Relaxed structures: Im-3m W(100) on Fm-3m RbH(100)

9 cells of W(100) on 5 of RbH(100), with [010] along [01-3]; the film is strained by −0.5% and −0.5% in the plane and +0.5% along its normal. The learned potential PET-MAD placed the film on the substrate, for up to three pairs of terminations. DFT then relaxed up to 6 Å on each side of the interface, with the rest of the substrate held and the rest of the film rigid, and the same atoms of each slab alone.

The interface (H35Rb35W72), relaxed in r2SCAN+rVV10:
142
Lattice="4.2148 8.4297 0 -8.4297 4.2148 0 0 0 46.08" pbc="T T F"
Rb -4.216 4.213 6.992
Rb -0.001 4.213 6.992
Rb -4.216 8.428 6.992
Rb -0.001 8.428 6.992
Rb 4.214 8.428 6.992
H -2.113 2.103 7.066
H -6.328 6.318 7.066
H -2.113 6.318 7.066
H 2.102 6.318 7.066
H -2.113 10.533 7.066
H -0.002 0.002 9.957
Rb -2.098 2.116 9.972
H -4.217 4.217 9.957
H -0.002 4.217 9.957
Rb -6.313 6.33 9.972
Rb -2.098 6.331 9.972
Rb 2.117 6.331 9.972
H -4.217 8.431 9.957
H -0.002 8.431 9.957
Rb -2.098 10.545 9.972
Rb 0 0 12.952
H -2.107 2.107 12.952
Rb -4.215 4.215 12.952
Rb 0 4.215 12.952
H -6.322 6.322 12.952
H -2.107 6.322 12.952
H 2.107 6.322 12.952
Rb -4.215 8.43 12.952
Rb 0 8.43 12.952
H -2.107 10.537 12.952
H 0 0 15.932
Rb -2.107 2.107 15.932
H -4.215 4.215 15.932
H 0 4.215 15.932
Rb -6.322 6.322 15.932
Rb -2.107 6.322 15.932
Rb 2.107 6.322 15.932
H -4.215 8.43 15.932
H 0 8.43 15.932
Rb -2.107 10.537 15.932
Rb 0 0 18.912
H -2.107 2.107 18.912
Rb -4.215 4.215 18.912
Rb 0 4.215 18.912
H -6.322 6.322 18.912
H -2.107 6.322 18.912
H 2.107 6.322 18.912
Rb -4.215 8.43 18.912
Rb 0 8.43 18.912
H -2.107 10.537 18.912
Rb -2.123 2.169 21.743
H -4.306 4.29 21.828
Rb 2.12 6.372 21.782
H -8.354 4.178 21.95
H 0.055 4.32 21.918
Rb -6.312 6.389 21.896
H -0.038 8.348 21.874
H -4.212 8.511 21.927
Rb -2.022 10.528 21.864
Rb -2.184 6.319 22.009
H -2.179 2.177 24.311
Rb 0.101 0.6 25.082
Rb 0.674 8.143 25.105
Rb -0.481 4.379 25.213
Rb -4.3 9.202 25.279
Rb -4.41 3.599 25.458
H -1.216 6.73 26.29
H 1.657 5.719 26.354
H -2.737 11.308 26.374
H -6.993 6.445 26.865
W -1.502 7.081 28.035
W 0.108 2.573 28.2
W 1.588 5.652 28.233
W -5.67 5.92 28.184
W -2.665 11.218 28.238
W -2.428 4.249 28.308
W -3.943 8.106 28.283
W 2.774 8.731 28.266
W 0.125 9.554 28.279
W -4.806 3.527 29.637
W -7.614 4.877 29.732
W -0.51 4.915 29.72
W 0.821 7.655 29.742
W -4.784 10.533 29.674
W -2.043 2.142 29.813
W -3.367 6.237 29.791
W -6.204 7.772 29.764
W -2.002 9.144 29.757
W -5.505 5.599 31.33
W -4.084 8.426 31.345
W 2.931 8.416 31.347
W 0.128 2.802 31.357
W -2.688 4.203 31.387
W 1.546 5.621 31.394
W -1.277 7.008 31.354
W 0.1 9.827 31.354
W -2.68 11.233 31.358
W -1.989 2.092 32.931
W -4.799 3.504 32.905
W -7.602 4.905 32.918
W -0.578 4.908 32.921
W -3.396 6.312 32.928
W -6.196 7.713 32.923
W 0.822 7.721 32.925
W -1.99 9.123 32.93
W -4.786 10.53 32.913
W 0.123 2.801 34.522
W -2.686 4.206 34.522
W -5.496 5.611 34.522
W 1.528 5.611 34.522
W -1.282 7.016 34.522
W -4.091 8.421 34.522
W 2.933 8.421 34.522
W 0.123 9.826 34.522
W -2.686 11.231 34.522
W -1.983 2.099 36.074
W -4.793 3.504 36.074
W -7.603 4.909 36.074
W -0.578 4.909 36.074
W -3.388 6.314 36.074
W -6.198 7.719 36.074
W 0.827 7.719 36.074
W -1.983 9.124 36.074
W -4.793 10.529 36.074
W 0.126 2.803 37.726
W -2.684 4.208 37.726
W -5.494 5.613 37.726
W 1.531 5.613 37.726
W -1.279 7.018 37.726
W -4.089 8.423 37.726
W 2.936 8.423 37.726
W 0.126 9.828 37.726
W -2.684 11.233 37.726
W -1.976 2.101 39.136
W -4.786 3.506 39.136
W -7.596 4.911 39.136
W -0.571 4.911 39.136
W -3.381 6.316 39.136
W -6.191 7.721 39.136
W 0.834 7.721 39.136
W -1.976 9.126 39.136
W -4.786 10.531 39.136

The strained slab of Im-3m W(100) alone (W72), relaxed in r2SCAN+rVV10:
72
Lattice="4.2148 8.4297 0 -8.4297 4.2148 0 0 0 24" pbc="T T F"
W 0.199 2.592 6.564
W -2.694 4.241 6.635
W 1.522 5.646 6.635
W -5.582 5.893 6.564
W -1.369 7.297 6.564
W -4.015 8.212 6.564
W 2.847 8.702 6.564
W 0.201 9.617 6.564
W -2.695 11.265 6.635
W -4.8 3.539 8.007
W -0.585 4.944 8.007
W -4.8 10.564 8.008
W -2.002 2.171 8.067
W -7.597 4.908 8.067
W -3.382 6.313 8.067
W 0.832 7.718 8.067
W -6.217 7.79 8.067
W -2.002 9.196 8.067
W 0.117 2.839 9.659
W -2.692 4.242 9.7
W -5.501 5.644 9.659
W 1.522 5.647 9.7
W -1.286 7.049 9.659
W -4.098 8.459 9.659
W 2.928 8.454 9.659
W 0.117 9.864 9.659
W -2.692 11.267 9.7
W -1.99 2.134 11.239
W -4.8 3.539 11.227
W -7.61 4.945 11.239
W -0.585 4.944 11.227
W -3.395 6.35 11.239
W -6.204 7.753 11.239
W 0.82 7.755 11.239
W -1.99 9.159 11.239
W -4.8 10.564 11.227
W 0.118 2.837 12.837
W -2.692 4.242 12.837
W -5.502 5.647 12.837
W 1.523 5.647 12.837
W -1.287 7.052 12.837
W -4.097 8.457 12.837
W 2.928 8.457 12.837
W 0.118 9.862 12.837
W -2.692 11.267 12.837
W -1.989 2.135 14.389
W -4.799 3.54 14.389
W -7.609 4.945 14.389
W -0.584 4.945 14.389
W -3.394 6.35 14.389
W -6.204 7.755 14.389
W 0.821 7.755 14.389
W -1.989 9.16 14.389
W -4.799 10.565 14.389
W 0.12 2.839 16.041
W -2.69 4.244 16.041
W -5.5 5.649 16.041
W 1.525 5.649 16.041
W -1.285 7.054 16.041
W -4.095 8.459 16.041
W 2.93 8.459 16.041
W 0.12 9.864 16.041
W -2.69 11.269 16.041
W -1.982 2.137 17.451
W -4.792 3.542 17.451
W -7.601 4.947 17.451
W -0.577 4.947 17.451
W -3.387 6.351 17.451
W -6.196 7.756 17.451
W 0.828 7.756 17.451
W -1.982 9.161 17.451
W -4.792 10.566 17.451
